Relaxed surfaces of YFe2B2 (I4/mmm)

Miller indices refer to the conventional cell with roughly a = 3.6 Å, c = 9.6 Å. A slab's termination, or an adsorbate's site, needn't be the most stable one. Unless it was free, the lattice is the bulk crystal's, which may come from another functional.

A (001) slab (8 B, 8 Fe and 4 Y atoms, net moment 5.5 μB), relaxed in RPBE:
20
Lattice="5.1325 0 0 0 5.1325 0 0 0 24.8436" pbc="T T F"
Y 0 0 8.05
B 2.566 0 9.253
B 0 2.566 9.253
Fe 1.311 1.311 10.043
Fe 3.822 1.311 10.043
Fe 1.311 3.822 10.043
Fe 3.822 3.822 10.043
B 0 0 10.849
B 2.566 2.566 10.986
Y 2.566 0 12.422
Y 0 2.566 12.422
B 0 0 13.858
B 2.566 2.566 13.994
Fe 1.256 1.256 14.801
Fe 3.877 1.256 14.801
Fe 1.256 3.877 14.801
Fe 3.877 3.877 14.801
B 2.566 0 15.591
B 0 2.566 15.591
Y 2.566 2.566 16.793

A (001) slab with C added as an adsorbate (16 B, 1 C, 16 Fe and 8 Y atoms, net moment 10.3 μB), relaxed in RPBE with the first 22 atoms held:
41
Lattice="5.1325 5.1325 0 -5.1325 5.1325 0 0 0 24.8436" pbc="T T F"
Y 0 0 6.799
Y 0 5.133 6.799
B 0 2.566 8.001
B -2.566 5.133 8.001
B 2.566 5.133 8.001
B 0 7.699 8.001
Fe -1.311 1.311 8.79
Fe 1.311 1.311 8.79
Fe -3.822 3.822 8.79
Fe -1.311 3.822 8.79
Fe 1.311 3.822 8.79
Fe 3.822 3.822 8.79
Fe -1.311 6.443 8.79
Fe 1.311 6.443 8.79
B 0 0 9.595
B 0 5.133 9.595
B -2.566 2.566 9.732
B 2.566 2.566 9.732
Y 0 2.566 11.172
Y -2.566 5.133 11.172
Y 2.566 5.133 11.172
Y 0 7.699 11.172
B 2.55 2.566 12.633
B 0.022 5.193 12.639
B 0.022 10.205 12.639
B 2.538 7.699 12.817
Fe -1.254 3.892 13.529
Fe 1.271 3.898 13.484
Fe 3.833 3.871 13.481
Fe -3.862 6.367 13.484
Fe -1.3 6.394 13.481
Fe 3.878 6.373 13.529
Fe 1.266 6.417 13.736
Fe 1.266 8.981 13.736
B 0.051 2.566 14.2
B 2.592 5.108 14.327
B -2.541 5.157 14.327
B -0.239 7.699 14.47
C 0.969 7.699 15.297
Y 2.434 2.566 15.54
Y -2.023 2.566 15.799

A (001) slab with C added as an adsorbate (16 B, 1 C, 16 Fe and 8 Y atoms, net moment 9.8 μB), relaxed in RPBE with the first 22 atoms held:
41
Lattice="5.1325 5.1325 0 -5.1325 5.1325 0 0 0 24.8436" pbc="T T F"
Y 0 0 6.799
Y 0 5.133 6.799
B 0 2.566 8.001
B -2.566 5.133 8.001
B 2.566 5.133 8.001
B 0 7.699 8.001
Fe -1.311 1.311 8.79
Fe 1.311 1.311 8.79
Fe -3.822 3.822 8.79
Fe -1.311 3.822 8.79
Fe 1.311 3.822 8.79
Fe 3.822 3.822 8.79
Fe -1.311 6.443 8.79
Fe 1.311 6.443 8.79
B 0 0 9.595
B 0 5.133 9.595
B -2.566 2.566 9.732
B 2.566 2.566 9.732
Y 0 2.566 11.172
Y -2.566 5.133 11.172
Y 2.566 5.133 11.172
Y 0 7.699 11.172
B -5.073 5.133 12.565
B -0.006 5.133 12.642
B 2.542 2.612 12.745
B 2.542 7.653 12.745
Fe -1.202 1.27 13.458
Fe -1.202 8.995 13.458
Fe -3.841 3.867 13.558
Fe -1.285 3.865 13.559
Fe -3.841 6.398 13.558
Fe -1.285 6.4 13.559
Fe 1.241 3.912 13.654
Fe 1.241 6.353 13.654
B -0.004 2.546 14.288
B -2.567 5.133 14.343
B -0.004 7.719 14.288
B 2.802 5.133 14.406
C 1.629 5.133 15.356
Y 2.529 2.875 15.623
Y 2.529 7.39 15.623

A (001) slab (16 B, 16 Fe and 8 Y atoms, net moment 10.7 μB), relaxed in RPBE with the first 22 atoms held:
40
Lattice="5.1325 5.1325 0 -5.1325 5.1325 0 0 0 24.8436" pbc="T T F"
Y 0 0 6.799
Y 0 5.133 6.799
B 0 2.566 8.001
B -2.566 5.133 8.001
B 2.566 5.133 8.001
B 0 7.699 8.001
Fe -1.311 1.311 8.79
Fe 1.311 1.311 8.79
Fe -3.822 3.822 8.79
Fe -1.311 3.822 8.79
Fe 1.311 3.822 8.79
Fe 3.822 3.822 8.79
Fe -1.311 6.443 8.79
Fe 1.311 6.443 8.79
B 0 0 9.595
B 0 5.133 9.595
B -2.566 2.566 9.732
B 2.566 2.566 9.732
Y 0 2.566 11.172
Y -2.566 5.133 11.172
Y 2.566 5.133 11.172
Y 0 7.699 11.172
B -5.13 5.132 12.61
B 0.002 5.133 12.61
B -2.564 2.566 12.748
B -2.565 7.699 12.747
Fe -1.254 1.255 13.551
Fe -3.874 3.877 13.553
Fe -1.254 3.877 13.551
Fe 1.258 3.877 13.551
Fe -3.875 6.388 13.551
Fe -1.254 6.389 13.551
Fe 1.258 6.388 13.553
Fe -1.254 9.009 13.551
B 0.002 2.566 14.336
B -2.564 5.133 14.337
B 2.569 5.132 14.337
B 0.002 7.699 14.336
Y -2.56 2.566 15.542
Y 2.566 2.566 15.542

A (001) slab with O added as an adsorbate (16 B, 16 Fe, 1 O and 8 Y atoms, net moment 10.6 μB), relaxed in RPBE with the first 22 atoms held:
41
Lattice="5.1325 5.1325 0 -5.1325 5.1325 0 0 0 24.8436" pbc="T T F"
Y 0 0 6.799
Y 0 5.133 6.799
B 0 2.566 8.001
B -2.566 5.133 8.001
B 2.566 5.133 8.001
B 0 7.699 8.001
Fe -1.311 1.311 8.79
Fe 1.311 1.311 8.79
Fe -3.822 3.822 8.79
Fe -1.311 3.822 8.79
Fe 1.311 3.822 8.79
Fe 3.822 3.822 8.79
Fe -1.311 6.443 8.79
Fe 1.311 6.443 8.79
B 0 0 9.595
B 0 5.133 9.595
B -2.566 2.566 9.732
B 2.566 2.566 9.732
Y 0 2.566 11.172
Y -2.566 5.133 11.172
Y 2.566 5.133 11.172
Y 0 7.699 11.172
B 0 5.162 12.628
B 0 10.236 12.628
B -2.566 2.566 12.761
B 2.566 2.566 12.761
Fe -1.247 1.251 13.516
Fe 1.247 1.251 13.516
Fe -1.247 3.881 13.516
Fe 1.247 3.881 13.516
Fe -1.262 6.404 13.583
Fe 1.262 6.404 13.583
Fe -1.262 8.993 13.583
Fe 1.262 8.993 13.583
B -2.566 5.133 14.305
B 2.566 5.133 14.305
B 0 7.699 14.355
B 0 2.566 14.554
Y -2.255 2.566 15.638
Y 2.255 2.566 15.638
O 0 2.566 16.041

A (001) slab with O added as an adsorbate (16 B, 16 Fe, 1 O and 8 Y atoms, net moment 10.5 μB), relaxed in RPBE with the first 22 atoms held:
41
Lattice="5.1325 5.1325 0 -5.1325 5.1325 0 0 0 24.8436" pbc="T T F"
Y 0 0 6.799
Y 0 5.133 6.799
B 0 2.566 8.001
B -2.566 5.133 8.001
B 2.566 5.133 8.001
B 0 7.699 8.001
Fe -1.311 1.311 8.79
Fe 1.311 1.311 8.79
Fe -3.822 3.822 8.79
Fe -1.311 3.822 8.79
Fe 1.311 3.822 8.79
Fe 3.822 3.822 8.79
Fe -1.311 6.443 8.79
Fe 1.311 6.443 8.79
B 0 0 9.595
B 0 5.133 9.595
B -2.566 2.566 9.732
B 2.566 2.566 9.732
Y 0 2.566 11.172
Y -2.566 5.133 11.172
Y 2.566 5.133 11.172
Y 0 7.699 11.172
B 0 5.198 12.683
B -2.541 7.699 12.732
B 2.541 7.699 12.732
B 0 10.2 12.683
Fe -1.297 3.906 13.491
Fe 1.297 3.906 13.491
Fe -3.836 6.359 13.491
Fe 3.835 6.359 13.491
Fe -3.85 3.854 13.629
Fe 3.85 3.854 13.629
Fe -1.283 6.411 13.629
Fe 1.282 6.411 13.629
B 0 2.566 13.96
B 0 7.699 14.35
B -2.566 5.133 14.393
B 2.566 5.133 14.393
Y -1.836 2.566 15.821
Y 1.836 2.566 15.821
O 0 2.566 16.814

A (001) slab with Cl added as an adsorbate (16 B, 1 Cl, 16 Fe and 8 Y atoms, net moment 10.1 μB), relaxed in RPBE with the first 22 atoms held:
41
Lattice="5.1325 5.1325 0 -5.1325 5.1325 0 0 0 24.8436" pbc="T T F"
Y 0 0 6.799
Y 0 5.133 6.799
B 0 2.566 8.001
B -2.566 5.133 8.001
B 2.566 5.133 8.001
B 0 7.699 8.001
Fe -1.311 1.311 8.79
Fe 1.311 1.311 8.79
Fe -3.822 3.822 8.79
Fe -1.311 3.822 8.79
Fe 1.311 3.822 8.79
Fe 3.822 3.822 8.79
Fe -1.311 6.443 8.79
Fe 1.311 6.443 8.79
B 0 0 9.595
B 0 5.133 9.595
B -2.566 2.566 9.732
B 2.566 2.566 9.732
Y 0 2.566 11.172
Y -2.566 5.133 11.172
Y 2.566 5.133 11.172
Y 0 7.699 11.172
B -5.086 5.133 12.647
B -0.046 5.133 12.647
B -2.566 2.585 12.752
B -2.566 7.68 12.752
Fe -1.236 1.279 13.503
Fe 1.236 3.854 13.503
Fe 1.236 6.411 13.503
Fe -1.236 8.986 13.503
Fe -3.858 3.871 13.609
Fe -1.275 3.871 13.609
Fe -3.858 6.394 13.609
Fe -1.275 6.394 13.609
B 2.566 5.133 14.085
B 0 2.566 14.349
B 0 7.699 14.349
B -2.566 5.133 14.391
Y 2.566 2.919 15.633
Y 2.566 7.346 15.633
Cl 2.566 5.133 17.429

A (001) slab with OH added as an adsorbate (16 B, 16 Fe, 1 H, 1 O and 8 Y atoms, net moment 10.8 μB), relaxed in RPBE with the first 22 atoms held:
42
Lattice="5.1325 5.1325 0 -5.1325 5.1325 0 0 0 24.8436" pbc="T T F"
Y 0 0 6.799
Y 0 5.133 6.799
B 0 2.566 8.001
B -2.566 5.133 8.001
B 2.566 5.133 8.001
B 0 7.699 8.001
Fe -1.311 1.311 8.79
Fe 1.311 1.311 8.79
Fe -3.822 3.822 8.79
Fe -1.311 3.822 8.79
Fe 1.311 3.822 8.79
Fe 3.822 3.822 8.79
Fe -1.311 6.443 8.79
Fe 1.311 6.443 8.79
B 0 0 9.595
B 0 5.133 9.595
B -2.566 2.566 9.732
B 2.566 2.566 9.732
Y 0 2.566 11.172
Y -2.566 5.133 11.172
Y 2.566 5.133 11.172
Y 0 7.699 11.172
B 0 0 12.628
B 0 5.133 12.628
B -2.566 2.566 12.745
B 2.566 2.567 12.756
Fe 1.258 1.259 13.548
Fe 1.258 3.874 13.548
Fe 3.874 3.874 13.548
Fe -1.259 6.391 13.548
Fe -1.26 1.26 13.554
Fe -3.873 3.873 13.554
Fe -1.26 3.873 13.554
Fe 1.26 6.393 13.554
B 0.007 2.567 14.317
B -2.567 5.14 14.316
B 2.566 5.125 14.317
B -0.008 7.699 14.316
Y -2.566 2.566 15.54
Y 2.566 2.567 15.746
O -2.564 7.697 17.822
H -2.565 7.696 18.785

A (001) slab with OH added as an adsorbate (16 B, 16 Fe, 1 H, 1 O and 8 Y atoms, net moment 10 μB), relaxed in RPBE with the first 22 atoms held:
42
Lattice="5.1325 5.1325 0 -5.1325 5.1325 0 0 0 24.8436" pbc="T T F"
Y 0 0 6.799
Y 0 5.133 6.799
B 0 2.566 8.001
B -2.566 5.133 8.001
B 2.566 5.133 8.001
B 0 7.699 8.001
Fe -1.311 1.311 8.79
Fe 1.311 1.311 8.79
Fe -3.822 3.822 8.79
Fe -1.311 3.822 8.79
Fe 1.311 3.822 8.79
Fe 3.822 3.822 8.79
Fe -1.311 6.443 8.79
Fe 1.311 6.443 8.79
B 0 0 9.595
B 0 5.133 9.595
B -2.566 2.566 9.732
B 2.566 2.566 9.732
Y 0 2.566 11.172
Y -2.566 5.133 11.172
Y 2.566 5.133 11.172
Y 0 7.699 11.172
B 0 0.068 12.665
B 0 5.064 12.659
B -2.539 2.567 12.752
B 2.539 2.567 12.752
Fe -3.844 3.908 13.495
Fe 3.844 3.908 13.495
Fe -1.289 6.357 13.487
Fe 1.289 6.357 13.487
Fe -1.269 1.279 13.636
Fe 1.269 1.279 13.636
Fe -1.269 3.856 13.634
Fe 1.269 3.856 13.634
B 0 7.696 13.973
B 0 2.568 14.398
B -2.565 5.134 14.39
B 2.565 5.134 14.39
Y -2.018 7.703 15.659
Y 2.018 7.703 15.659
O 0 7.696 16.966
H 0 7.292 17.849
